Relaxed point defects in TiTeSe3Li3Na (P212121)

Each is one defect in a periodic cell, named by the atoms that it adds and removes. Nearby atoms may have rearranged, and its site needn't be the most stable one. Unless it was free, the lattice is the bulk crystal's, which may come from another functional.

Ti in place of one Te atom (Li24Na8Se24Te7Ti9, charge +2, atomic moments summing to 3 μB), loosely relaxed in r2SCAN+rVV10:
72
Lattice="0 8.5368 -6.9682 0 8.5368 6.9682 15.01 0 0" pbc="T T T"
Se 12.568 8.563 -6.641
Na 7.773 8.438 -5.323
Li 1.245 6.381 -4.332
Ti 1.356 10.727 -4.109
Li 12.384 8.699 -4.016
Se 13.859 6.54 -3.6
Li 5.053 8.393 -3.561
Se 6.457 10.592 -3.561
Se 6.254 6.139 -3.451
Te 9.978 12.645 -3.512
Se 9.919 8.55 -3.356
Se 2.567 12.755 -3.363
Se 14.095 10.649 -3.324
Li 5.116 12.765 -3.069
Li 4.853 3.997 -2.84
Li 8.703 6.402 -2.739
Ti 8.747 10.513 -2.698
Ti 3.226 10.884 -1.673
Na 0.02 12.939 -1.656
Na 0.186 4.241 -1.621
Na 14.918 8.472 -1.567
Ti 6.068 6.328 -1.087
Li 6.301 10.565 -0.99
Ti 6.174 14.709 -0.885
Li 6.244 2.134 -0.749
Li 10.147 8.366 -0.738
Te 4.547 8.48 -0.664
Li 9.904 12.729 -0.711
Li 9.906 4.332 -0.642
Se 4.965 12.641 -0.378
Se 8.692 10.517 -0.296
Se 8.756 2.048 -0.181
Se 5.028 4.358 -0.238
Se 8.303 6.444 -0.191
Se 8.429 14.743 -0.102
Te 12.552 4.296 0.102
Te 12.47 13.027 0.115
Se 0.989 15.069 0.121
Se 12.581 8.42 0.196
Se 1.34 10.748 0.209
Te 5.007 16.813 0.203
Se 1.026 6.377 0.257
Se 1.399 2.149 0.446
Li 2.645 13.096 0.722
Li 2.69 4.359 0.819
Li 13.706 10.65 0.77
Li 2.35 8.424 0.9
Li 13.91 2.071 1.025
Ti 13.718 6.459 0.968
Ti 13.728 15.126 0.967
Na 7.43 4.254 1.602
Na 7.42 12.552 1.664
Na 7.578 8.495 1.763
Ti 1.305 10.854 2.647
Li 12.301 8.675 2.769
Li 12.636 4.161 2.939
Li 1.201 6.353 2.85
Li 12.629 12.863 2.937
Se 2.441 12.833 3.328
Se 13.7 6.462 3.363
Se 14.032 10.764 3.35
Te 9.988 12.635 3.514
Te 2.454 8.707 3.636
Se 6.482 10.554 3.606
Se 6.253 6.422 3.708
Se 9.92 8.557 3.687
Li 8.748 6.41 4.315
Li 5.078 8.588 4.3
Ti 8.776 10.524 4.398
Na 14.618 8.609 5.214
Li 10.216 8.392 6.286
Li 2.423 8.573 6.533

Ti in place of one Te atom (Li24Na8Se24Te7Ti9, charge +4, atomic moments summing to 1.6 μB), loosely relaxed in r2SCAN+rVV10:
72
Lattice="0 8.5368 -6.9682 0 8.5368 6.9682 15.01 0 0" pbc="T T T"
Se 12.507 8.482 -6.714
Te 4.964 8.503 -6.517
Na 8.003 8.646 -5.416
Ti 1.442 10.685 -4.466
Li 1.137 6.299 -4.337
Li 12.351 8.632 -4.132
Se 13.739 6.496 -3.663
Ti 5.027 8.544 -3.64
Se 14.274 10.536 -3.557
Se 6.188 6.279 -3.544
Se 6.463 10.614 -3.536
Se 9.858 8.648 -3.205
Li 4.659 3.868 -2.912
Li 8.754 6.335 -2.849
Ti 8.801 10.71 -2.675
Li 4.682 12.937 -2.67
Na 14.942 4.357 -1.739
Na 0.159 12.795 -1.71
Li 7.513 8.553 -1.645
Na 14.81 8.524 -1.542
Ti 5.919 6.252 -1.139
Te 4.485 8.477 -0.928
Li 6.022 10.856 -0.935
Li 6.261 2.195 -0.789
Li 9.91 4.379 -0.775
Ti 6.154 14.883 -0.695
Li 10.188 8.477 -0.562
Li 9.9 12.83 -0.553
Se 8.757 2.161 -0.257
Se 4.926 4.299 -0.3
Se 8.165 6.514 -0.268
Se 8.506 10.567 -0.291
Se 4.966 12.923 -0.089
Te 12.527 12.925 -0.018
Se 8.436 14.859 -0.016
Te 12.445 4.296 0.13
Se 0.928 6.428 0.146
Se 0.978 15.032 0.126
Se 1.281 2.204 0.17
Se 12.527 8.434 0.246
Se 1.208 10.699 0.314
Li 2.538 4.457 0.601
Li 13.807 2.024 0.834
Li 2.515 12.927 0.769
Li 2.289 8.455 0.852
Li 13.695 10.602 0.873
Ti 13.69 15.057 0.899
Ti 13.647 6.448 0.952
Na 7.314 4.352 1.617
Na 7.352 12.598 1.669
Na 7.422 8.433 1.86
Li 1.148 6.319 2.722
Ti 1.182 10.785 2.698
Li 12.278 8.626 2.823
Li 12.6 12.788 2.803
Li 12.675 4.104 2.93
Se 2.449 4.128 3.235
Se 13.686 6.399 3.339
Se 13.922 10.706 3.445
Te 9.961 12.628 3.385
Se 2.29 12.786 3.384
Te 9.973 4.302 3.487
Te 2.392 8.623 3.625
Se 9.826 8.583 3.605
Se 6.413 10.589 3.583
Se 6.131 6.442 3.883
Li 4.979 8.666 4.27
Ti 8.724 10.56 4.326
Li 8.637 6.521 4.413
Na 14.599 8.489 5.185
Li 10.231 8.475 6.161
Li 2.386 8.506 6.489

Ti in place of one Te atom (Li24Na8Se24Te7Ti9, charge +3, atomic moments summing to 0.9 μB), loosely relaxed in r2SCAN+rVV10:
72
Lattice="0 8.5368 -6.9682 0 8.5368 6.9682 15.01 0 0" pbc="T T T"
Se 12.488 8.461 -6.714
Te 4.992 8.468 -6.502
Na 7.958 8.626 -5.407
Ti 1.253 10.805 -4.469
Li 1.184 6.365 -4.361
Li 12.344 8.626 -4.11
Se 13.775 6.491 -3.668
Se 6.196 6.175 -3.539
Ti 5.078 8.439 -3.543
Se 6.446 10.646 -3.526
Se 14.085 10.56 -3.51
Se 9.815 8.628 -3.223
Li 4.684 3.903 -2.904
Li 8.72 6.313 -2.849
Ti 8.766 10.699 -2.693
Li 4.711 12.878 -2.701
Na 14.993 4.323 -1.708
Na 0.136 12.799 -1.732
Li 7.509 8.543 -1.6
Na 14.853 8.541 -1.596
Ti 5.943 6.217 -1.122
Li 6.061 10.879 -0.946
Li 6.26 2.189 -0.778
Li 9.876 4.378 -0.757
Te 4.609 8.5 -0.808
Ti 6.161 14.878 -0.711
Li 10.205 8.468 -0.592
Li 9.907 12.827 -0.609
Se 8.763 2.134 -0.257
Se 4.916 4.282 -0.274
Se 8.195 6.487 -0.256
Se 8.533 10.567 -0.298
Se 4.978 12.925 -0.097
Te 12.515 12.925 0.011
Se 8.45 14.855 -0.044
Se 1.212 2.179 0.132
Te 12.429 4.352 0.101
Se 0.943 6.437 0.139
Se 0.976 15.026 0.094
Se 12.552 8.463 0.222
Se 1.235 10.704 0.308
Li 2.515 4.405 0.646
Li 2.521 12.94 0.737
Li 13.735 2.044 0.837
Li 2.316 8.457 0.844
Ti 13.663 6.478 0.937
Li 13.73 10.614 0.86
Ti 13.701 15.055 0.898
Na 7.371 12.597 1.646
Na 7.279 4.365 1.655
Na 7.368 8.45 1.821
Li 1.176 6.295 2.73
Ti 1.213 10.797 2.692
Li 12.283 8.65 2.804
Li 12.62 12.794 2.826
Li 12.661 4.14 2.91
Se 2.459 4.142 3.292
Se 13.691 6.437 3.323
Se 13.949 10.713 3.428
Te 9.97 12.616 3.393
Se 2.313 12.808 3.355
Te 9.955 4.281 3.458
Te 2.415 8.636 3.617
Se 9.817 8.575 3.581
Se 6.419 10.592 3.587
Se 6.118 6.442 3.866
Li 4.988 8.669 4.322
Ti 8.728 10.55 4.326
Li 8.624 6.505 4.377
Na 14.619 8.527 5.203
Li 10.208 8.433 6.156
Li 2.386 8.544 6.535

Ti in place of one Te atom (Li24Na8Se24Te7Ti9, charge +1, atomic moments summing to 2.3 μB), loosely relaxed in r2SCAN+rVV10:
72
Lattice="0 8.5368 -6.9682 0 8.5368 6.9682 15.01 0 0" pbc="T T T"
Se 12.571 8.543 -6.646
Na 7.733 8.41 -5.286
Li 1.301 6.477 -4.323
Ti 1.345 10.762 -4.123
Li 12.403 8.684 -4.006
Se 13.877 6.534 -3.609
Se 6.451 10.58 -3.555
Li 4.876 8.426 -3.485
Te 9.984 12.644 -3.516
Se 6.22 6.199 -3.427
Se 9.921 8.548 -3.355
Se 2.562 12.745 -3.378
Se 14.082 10.633 -3.335
Li 5.096 12.75 -3.037
Li 4.837 4.037 -2.828
Li 8.68 6.408 -2.73
Ti 8.745 10.513 -2.7
Ti 3.167 10.76 -1.698
Na 0.023 12.92 -1.65
Na 0.188 4.228 -1.636
Na 0.044 8.483 -1.601
Ti 6.079 6.342 -1.047
Li 6.298 10.603 -0.99
Ti 6.177 14.704 -0.897
Li 6.227 2.14 -0.754
Li 10.149 8.364 -0.729
Li 9.903 12.739 -0.711
Li 9.905 4.335 -0.642
Te 4.644 8.501 -0.528
Se 4.96 12.654 -0.388
Se 8.694 10.526 -0.298
Se 8.745 2.044 -0.194
Se 5.027 4.361 -0.221
Se 8.342 6.435 -0.184
Se 8.443 14.754 -0.112
Te 12.561 4.298 0.097
Te 12.478 13.009 0.12
Se 0.995 15.061 0.113
Se 12.615 8.41 0.164
Se 1.351 10.746 0.193
Te 5.013 16.813 0.169
Se 1.044 6.368 0.257
Se 1.392 2.117 0.437
Li 2.647 13.073 0.735
Li 2.687 4.329 0.827
Li 13.74 10.633 0.78
Li 2.354 8.447 0.925
Li 13.91 2.062 1.023
Ti 13.734 6.448 0.95
Ti 13.74 15.109 0.963
Na 7.421 4.267 1.61
Na 7.516 8.504 1.709
Na 7.376 12.589 1.67
Ti 1.294 10.875 2.663
Li 12.316 8.679 2.755
Li 12.65 4.15 2.933
Li 1.221 6.355 2.851
Li 12.632 12.846 2.944
Se 13.707 6.459 3.346
Se 2.449 12.879 3.328
Se 13.993 10.74 3.365
Te 9.97 12.642 3.509
Te 2.451 8.688 3.642
Se 6.471 10.567 3.602
Se 6.262 6.398 3.686
Se 9.909 8.571 3.665
Li 8.744 6.419 4.301
Li 5.071 8.568 4.269
Ti 8.768 10.534 4.384
Na 14.655 8.613 5.213
Li 10.2 8.385 6.283
Li 2.432 8.563 6.501

Ti in place of one Te atom (Li24Na8Se24Te7Ti9, charge +5, atomic moments summing to 0.8 μB), loosely relaxed in r2SCAN+rVV10:
72
Lattice="0 8.5368 -6.9682 0 8.5368 6.9682 15.01 0 0" pbc="T T T"
Se 12.468 8.492 -6.752
Te 4.822 8.472 -6.385
Na 8.233 8.592 -5.299
Ti 1.344 10.708 -4.627
Li 1.096 6.295 -4.346
Li 12.369 8.67 -4.189
Se 13.711 6.537 -3.684
Ti 5.265 8.466 -3.684
Se 14.227 10.589 -3.652
Se 6.565 6.382 -3.49
Se 6.605 10.511 -3.516
Te 9.983 12.863 -3.359
Se 10.044 8.702 -3.033
Li 4.503 3.607 -2.778
Li 9.11 6.364 -2.707
Li 4.505 13.05 -2.597
Ti 8.91 10.719 -2.55
Na 14.872 4.432 -1.791
Na 0.145 12.83 -1.752
Li 7.629 8.493 -1.618
Na 14.761 8.572 -1.574
Ti 6.035 6.181 -1.122
Te 4.506 8.343 -1.027
Li 5.989 10.808 -0.946
Li 6.278 2.111 -0.75
Li 9.868 4.277 -0.776
Ti 6.08 14.881 -0.646
Li 9.878 12.833 -0.366
Se 8.763 2.064 -0.267
Se 4.992 4.257 -0.287
Li 10.188 8.507 -0.349
Se 8.237 6.466 -0.172
Se 8.46 10.558 -0.198
Se 4.929 12.894 -0.072
Se 1.161 2.276 0.031
Te 12.535 12.948 -0.049
Se 8.353 14.855 0
Te 12.385 4.39 0.096
Se 0.922 6.467 0.094
Se 0.965 15.073 0.123
Se 12.559 8.499 0.263
Se 1.21 10.746 0.296
Li 2.539 4.491 0.458
Li 13.675 2.086 0.725
Li 2.287 8.495 0.799
Li 2.487 12.973 0.782
Ti 13.65 6.496 0.932
Li 13.707 10.652 0.871
Ti 13.672 15.085 0.877
Na 7.386 4.29 1.663
Na 7.27 12.585 1.718
Na 7.365 8.41 1.851
Li 1.151 6.339 2.658
Ti 1.168 10.825 2.682
Li 12.275 8.652 2.825
Li 12.582 12.813 2.775
Li 12.617 4.177 2.878
Se 2.416 4.092 3.098
Se 13.706 6.417 3.315
Se 13.915 10.741 3.433
Te 9.953 12.553 3.359
Se 2.276 12.823 3.389
Se 9.795 8.528 3.549
Te 2.368 8.65 3.599
Se 6.388 10.552 3.606
Se 6.071 6.422 3.933
Li 4.944 8.636 4.136
Ti 8.712 10.497 4.312
Li 8.569 6.518 4.437
Na 14.553 8.499 5.148
Li 10.238 8.428 6.086
Li 2.316 8.542 6.414

Ti in place of one Li atom (Li23Na8Se24Te8Ti9, charge +3), relaxed in r2SCAN+rVV10:
72
Lattice="0 8.5368 -6.9682 0 8.5368 6.9682 15.01 0 0" pbc="T T T"
Se 12.612 8.6 -6.798
Li 2.415 8.609 -6.579
Te 5.174 8.306 -6.426
Na 8.154 8.436 -5.345
Li 1.185 6.366 -4.356
Ti 1.314 10.943 -4.436
Li 12.427 8.784 -4.216
Se 13.772 6.611 -3.711
Se 14.102 10.806 -3.607
Ti 5.103 8.411 -3.468
Te 2.499 8.7 -3.504
Se 6.431 10.469 -3.454
Se 6.269 6.216 -3.429
Te 9.942 12.513 -3.432
Se 10.063 8.503 -3.192
Li 4.7 3.804 -2.805
Li 8.843 6.367 -2.677
Ti 8.806 10.389 -2.551
Li 4.693 12.79 -2.645
Na 0.031 4.478 -1.776
Na 0.126 12.95 -1.752
Na 14.822 8.684 -1.653
Ti 6.195 6.147 -0.979
Li 6.205 10.649 -0.846
Li 6.341 2.079 -0.715
Li 9.917 4.229 -0.686
Ti 6.284 14.712 -0.699
Te 4.805 8.308 -0.614
Li 9.947 12.617 -0.579
Li 10.2 8.28 -0.546
Se 8.836 1.98 -0.213
Se 5.064 4.236 -0.198
Se 8.649 10.416 -0.186
Se 8.4 6.3 -0.113
Se 5.099 12.756 -0.069
Te 12.475 4.507 0.041
Te 12.535 13.041 -0.011
Se 8.566 14.699 -0.04
Se 0.972 6.568 0.098
Se 1.024 15.079 0.075
Se 1.301 2.362 0.172
Se 12.574 8.606 0.22
Se 1.274 10.825 0.247
Li 2.619 4.591 0.63
Li 2.615 13.017 0.716
Li 13.788 2.215 0.762
Li 2.342 8.59 0.76
Ti 13.699 6.624 0.91
Li 13.78 10.744 0.85
Ti 13.742 15.159 0.862
Na 7.39 4.189 1.699
Na 7.445 12.489 1.714
Na 7.478 8.372 1.804
Ti 1.28 10.883 2.642
Li 1.187 6.502 2.684
Li 12.596 4.34 2.845
Li 12.344 8.785 2.821
Li 12.62 12.894 2.813
Se 2.425 4.35 3.267
Se 13.724 6.574 3.298
Se 2.404 12.868 3.338
Se 14.021 10.827 3.418
Te 2.516 8.757 3.547
Te 9.986 12.577 3.477
Se 9.882 8.484 3.595
Se 6.471 10.497 3.659
Se 6.208 6.304 3.89
Li 5.048 8.532 4.308
Li 8.753 6.35 4.359
Ti 8.792 10.452 4.365
Na 14.826 8.645 5.19
Li 10.319 8.312 6.144

Ti in place of one Li atom (Li23Na8Se24Te8Ti9, charge +2, atomic moments summing to 0.9 μB), relaxed in r2SCAN+rVV10:
72
Lattice="0 8.5368 -6.9682 0 8.5368 6.9682 15.01 0 0" pbc="T T T"
Se 12.611 8.594 -6.808
Te 5.145 8.32 -6.514
Li 2.398 8.603 -6.459
Na 8.073 8.431 -5.334
Li 1.201 6.388 -4.365
Ti 1.304 10.906 -4.424
Li 12.427 8.779 -4.212
Se 13.775 6.6 -3.722
Se 14.07 10.811 -3.608
Te 2.462 8.689 -3.506
Se 6.504 10.469 -3.462
Se 6.303 6.159 -3.43
Te 9.959 12.531 -3.438
Ti 5.141 8.388 -3.314
Se 10.059 8.484 -3.209
Li 4.75 3.865 -2.812
Li 8.832 6.343 -2.676
Li 4.704 12.764 -2.661
Ti 8.838 10.398 -2.559
Na 0.047 4.471 -1.768
Na 0.126 12.935 -1.764
Na 14.867 8.7 -1.675
Ti 6.196 6.179 -1
Li 6.241 10.664 -0.874
Li 6.326 2.087 -0.716
Li 9.898 4.228 -0.687
Ti 6.26 14.729 -0.709
Li 10.192 8.268 -0.555
Li 9.935 12.644 -0.596
Te 4.822 8.359 -0.518
Se 8.836 1.968 -0.22
Se 5.061 4.258 -0.209
Se 8.686 10.43 -0.189
Se 8.411 6.303 -0.111
Se 5.091 12.751 -0.088
Se 8.555 14.717 -0.053
Te 12.473 4.519 0.032
Te 12.53 13.034 -0.012
Se 0.975 6.565 0.101
Se 1.015 15.067 0.056
Se 1.274 2.343 0.172
Se 12.585 8.612 0.207
Se 1.263 10.839 0.249
Li 2.625 4.557 0.631
Li 2.352 8.603 0.742
Li 2.63 13.022 0.715
Li 13.777 2.222 0.769
Ti 13.704 6.629 0.903
Li 13.781 10.747 0.854
Ti 13.741 15.151 0.851
Na 7.371 4.208 1.714
Na 7.431 12.505 1.712
Na 7.436 8.373 1.789
Ti 1.282 10.885 2.642
Li 1.2 6.489 2.68
Li 12.599 4.345 2.837
Li 12.335 8.786 2.817
Li 12.619 12.892 2.812
Se 2.421 4.327 3.266
Se 13.73 6.583 3.292
Se 2.409 12.868 3.338
Se 14.019 10.825 3.422
Te 2.523 8.759 3.518
Te 9.995 12.554 3.471
Se 9.876 8.467 3.593
Se 6.47 10.492 3.653
Se 6.185 6.308 3.873
Li 8.722 6.341 4.35
Li 5.041 8.534 4.396
Ti 8.788 10.44 4.36
Na 14.87 8.653 5.196
Li 10.293 8.293 6.158

One interstitial Na atom (Li48Na17Se48Te16Ti16, charge +1), relaxed in r2SCAN+rVV10:
145
Lattice="0 -8.5368 -13.9363 0 8.5368 -13.9363 15.01 -8.5368 0" pbc="T T T"
Na 7.431 -4.387 -26.155
Li 1.236 -2.08 -25.218
Li 12.357 -8.313 -25.097
Se 14.015 -6.28 -24.498
Te 10.025 -4.47 -24.382
Te 2.499 0.22 -24.394
Se 6.254 -2.303 -24.164
Li 4.839 -4.5 -23.75
Ti 8.812 -6.587 -23.528
Na 14.878 -8.397 -22.65
Li 6.32 -6.44 -21.834
Ti 6.22 -2.338 -21.779
Li 10.169 -8.744 -21.596
Li 9.89 -4.316 -21.583
Se 8.753 -6.557 -21.128
Se 5.068 -4.337 -21.083
Se 8.488 -2.25 -20.989
Te 12.486 -4.062 -20.878
Te 5.01 -0.231 -20.908
Se 0.975 -1.984 -20.847
Se 12.574 -8.507 -20.718
Se 1.237 2.295 -20.695
Li 2.581 -3.939 -20.346
Li 2.385 0.068 -20.264
Li 13.767 -6.359 -20.071
Ti 13.715 -10.475 -20.023
Na 7.612 -8.659 -19.152
Na 4.324 -6.32 -19.169
Na 7.468 -4.353 -19.154
Na 7.619 -0.12 -19.132
Ti 1.234 -6.219 -18.315
Li 1.253 -2.093 -18.267
Ti 1.284 2.319 -18.301
Li 12.603 -12.729 -18.075
Li 12.35 -8.321 -18.091
Li 12.634 -4.215 -18.065
Se 2.501 -4.292 -17.672
Se 13.783 -10.513 -17.632
Se 13.762 -1.963 -17.636
Se 2.428 4.288 -17.599
Se 14.019 -6.285 -17.499
Te 10.02 -4.487 -17.367
Te 2.509 0.199 -17.444
Se 6.464 -6.483 -17.292
Se 6.512 2.023 -17.327
Se 9.908 -8.54 -17.242
Se 6.27 -2.282 -17.16
Se 9.928 -0.022 -17.248
Li 5.115 -8.606 -16.656
Li 5.117 -0.038 -16.736
Li 4.841 4.058 -16.719
Li 8.734 -10.705 -16.585
Li 4.86 -4.365 -16.57
Li 8.762 -2.166 -16.562
Ti 8.777 -6.583 -16.519
Na 14.909 -8.412 -15.674
Na 0.127 -4.132 -15.688
Na 0.115 4.382 -15.683
Ti 6.223 -10.86 -14.79
Ti 6.247 -2.288 -14.761
Li 6.286 2.109 -14.752
Li 6.246 -6.424 -14.685
Li 9.905 -12.845 -14.597
Li 10.17 -8.751 -14.609
Li 9.899 -4.318 -14.552
Li 10.184 -0.194 -14.623
Se 8.773 1.988 -14.153
Se 8.75 -6.562 -14.134
Se 5.087 4.244 -14.09
Te 12.523 -12.589 -13.955
Se 8.503 -10.781 -14.012
Se 5.102 -4.253 -14.025
Se 8.527 -2.236 -13.991
Te 5.009 -8.746 -13.894
Te 12.516 -4.058 -13.932
Se 1.003 -2.007 -13.862
Te 5.018 -0.179 -13.914
Se 1 6.527 -13.862
Se 12.59 -8.501 -13.782
Se 12.6 0.033 -13.782
Se 1.272 -6.233 -13.736
Se 1.259 2.302 -13.716
Li 2.383 -8.483 -13.268
Li 2.39 0.059 -13.278
Li 2.659 -4.038 -13.23
Li 2.662 4.49 -13.242
Li 13.788 -14.891 -13.135
Ti 13.729 -10.472 -13.077
Li 13.779 -6.359 -13.116
Ti 13.731 -1.938 -13.068
Na 7.628 -8.657 -12.159
Na 7.43 -4.381 -12.174
Na 7.661 -0.094 -12.196
Ti 1.287 -6.204 -11.339
Li 1.228 -2.091 -11.282
Ti 1.28 2.332 -11.324
Li 12.341 -8.32 -11.155
Li 12.629 -12.753 -11.146
Li 12.619 -4.209 -11.123
Se 13.748 -10.511 -10.684
Se 13.756 -1.964 -10.675
Se 2.414 -4.233 -10.617
Se 2.414 4.306 -10.608
Se 14.012 -6.279 -10.537
Te 2.49 0.211 -10.455
Se 6.514 -6.52 -10.357
Te 10.018 -4.479 -10.413
Se 6.536 2.021 -10.412
Se 9.932 -8.56 -10.267
Se 9.948 -0.024 -10.28
Se 6.261 -2.299 -10.24
Li 5.121 -0.042 -9.878
Li 5.113 -8.588 -9.798
Li 4.835 -4.488 -9.776
Li 8.749 -10.711 -9.63
Ti 8.79 -6.592 -9.558
Li 8.752 -2.169 -9.631
Na 0.063 4.436 -8.765
Na 14.866 -8.447 -8.741
Na 0.073 -4.162 -8.747
Ti 6.218 -2.319 -7.857
Li 6.267 -6.444 -7.783
Li 10.167 -8.74 -7.646
Li 9.886 -4.323 -7.601
Se 8.75 -6.565 -7.164
Se 5.084 -4.28 -7.142
Se 8.48 -2.243 -7.053
Te 12.504 -4.054 -6.955
Te 4.981 -0.175 -7.036
Se 0.963 -2.065 -6.91
Se 12.585 -8.503 -6.806
Se 1.283 2.29 -6.77
Li 2.309 -0.038 -6.4
Li 2.652 -4.079 -6.295
Li 13.759 -6.356 -6.176
Ti 13.705 -10.482 -6.093
Na 7.391 -4.386 -5.229
Li 1.219 -2.137 -4.337
Li 12.328 -8.332 -4.183
Se 13.998 -6.274 -3.576
Te 2.504 0.204 -3.551
Te 9.998 -4.462 -3.479
Se 6.243 -2.276 -3.25
Ti 8.793 -6.583 -2.608
Na 14.903 -8.419 -1.731

One interstitial Li atom (Li49Na16Se48Te16Ti16, charge +1), relaxed in r2SCAN+rVV10:
145
Lattice="0 -8.5368 -13.9363 0 8.5368 -13.9363 15.01 -8.5368 0" pbc="T T T"
Na 7.4 -4.397 -26.143
Li 1.212 -2.09 -25.227
Li 12.322 -8.314 -25.114
Se 14.005 -6.274 -24.512
Te 10.004 -4.475 -24.379
Te 2.476 0.204 -24.396
Se 6.246 -2.304 -24.159
Li 4.803 -4.473 -23.701
Ti 8.767 -6.574 -23.503
Na 14.84 -8.414 -22.695
Ti 6.244 -2.306 -21.785
Li 6.25 -6.417 -21.693
Li 10.144 -8.744 -21.598
Li 9.911 -4.322 -21.571
Se 8.743 -6.544 -21.108
Se 5.047 -4.215 -20.965
Se 8.502 -2.245 -20.987
Te 12.508 -4.061 -20.886
Se 0.969 -2.027 -20.899
Te 5.011 -0.199 -20.888
Se 12.567 -8.505 -20.759
Se 1.243 2.311 -20.728
Li 2.487 -4.153 -20.49
Li 2.33 0.067 -20.39
Ti 13.698 -10.481 -20.071
Li 13.773 -6.365 -20.1
Na 7.483 -4.438 -19.174
Na 7.664 -0.072 -19.161
Na 7.618 -8.67 -19.149
Li 4.314 -2.333 -18.991
Ti 1.323 -6.177 -18.377
Li 1.156 -2.098 -18.331
Ti 1.319 2.287 -18.341
Li 12.617 -12.751 -18.088
Li 12.343 -8.317 -18.125
Li 12.643 -4.224 -18.072
Se 2.533 -4.158 -17.803
Se 13.745 -10.506 -17.675
Se 13.775 -1.97 -17.634
Se 2.438 4.259 -17.623
Se 14.061 -6.307 -17.53
Te 2.556 0.114 -17.548
Te 10.028 -4.48 -17.391
Se 9.931 -8.569 -17.252
Se 6.527 -6.53 -17.327
Se 6.521 2.021 -17.328
Se 6.213 -2.307 -17.244
Se 9.93 -0.039 -17.246
Li 5.126 -8.598 -16.763
Li 4.846 -4.592 -16.694
Li 5.141 0.002 -16.711
Li 4.851 4.056 -16.726
Li 8.745 -10.72 -16.593
Li 8.735 -2.183 -16.627
Ti 8.806 -6.599 -16.532
Ti 8.799 1.936 -16.531
Na 14.939 -8.429 -15.692
Na 0.167 -4.128 -15.73
Na 0.125 4.384 -15.711
Ti 6.225 -10.868 -14.81
Ti 6.187 -2.34 -14.82
Li 6.292 -6.468 -14.743
Li 6.282 2.102 -14.743
Li 9.904 -12.86 -14.584
Li 10.176 -8.766 -14.626
Li 9.891 -4.324 -14.579
Li 10.169 -0.221 -14.623
Se 8.771 -6.572 -14.14
Se 5.069 -4.311 -14.105
Se 8.458 -2.26 -14.051
Se 8.764 1.966 -14.138
Se 5.083 4.239 -14.097
Te 12.533 -12.596 -13.983
Se 8.501 -10.796 -14.014
Te 12.511 -4.058 -13.966
Te 5.002 -8.75 -13.943
Se 1.013 -2.016 -13.881
Te 4.996 -0.225 -13.941
Se 0.994 6.522 -13.868
Se 12.601 -8.512 -13.811
Se 12.591 0.035 -13.802
Se 1.271 -6.238 -13.742
Se 1.266 2.302 -13.738
Li 2.387 -8.49 -13.284
Li 2.375 0.055 -13.279
Li 13.786 -14.896 -13.151
Li 13.779 -6.362 -13.154
Li 2.651 -4.048 -13.242
Li 2.662 4.493 -13.246
Ti 13.736 -10.482 -13.099
Ti 13.719 -1.941 -13.093
Na 7.622 -8.657 -12.198
Na 7.39 -4.402 -12.198
Na 7.607 -0.11 -12.183
Ti 1.279 -6.207 -11.346
Li 1.234 -2.092 -11.299
Ti 1.275 2.327 -11.342
Li 12.61 -12.752 -11.166
Li 12.34 -8.332 -11.188
Li 12.598 -4.224 -11.164
Se 13.751 -10.515 -10.706
Se 13.726 -1.975 -10.699
Se 13.997 -6.294 -10.579
Se 2.416 -4.24 -10.631
Se 2.397 4.304 -10.605
Te 9.991 -4.486 -10.454
Te 2.493 0.212 -10.473
Se 6.498 -6.536 -10.362
Se 9.928 -8.568 -10.295
Se 9.901 -0.005 -10.285
Se 6.48 2.051 -10.337
Se 6.247 -2.289 -10.248
Li 5.087 -8.589 -9.835
Li 4.834 -4.475 -9.772
Li 5.109 -0.042 -9.792
Li 8.758 -10.713 -9.639
Ti 8.784 -6.603 -9.584
Li 8.736 -2.172 -9.638
Na 0.074 -4.125 -8.76
Na 0.001 4.399 -8.807
Na 14.869 -8.437 -8.74
Ti 6.218 -2.32 -7.855
Li 6.283 -6.409 -7.797
Li 10.186 -8.739 -7.675
Li 9.869 -4.317 -7.643
Se 8.759 -6.568 -7.19
Se 5.081 -4.292 -7.144
Se 8.493 -2.25 -7.061
Te 12.475 -4.061 -6.968
Te 5.011 -0.197 -6.977
Se 0.988 -2.027 -6.9
Se 12.582 -8.515 -6.794
Se 1.202 2.232 -6.825
Li 2.39 0.021 -6.361
Li 2.661 -4.047 -6.314
Li 13.747 -6.362 -6.166
Ti 13.727 -10.483 -6.09
Na 7.397 -4.382 -5.232
Li 1.252 -2.099 -4.32
Li 12.354 -8.322 -4.168
Se 14.079 -6.248 -3.601
Te 10.008 -4.492 -3.471
Te 2.519 0.254 -3.544
Se 6.257 -2.302 -3.267
Na 14.923 -8.41 -1.753
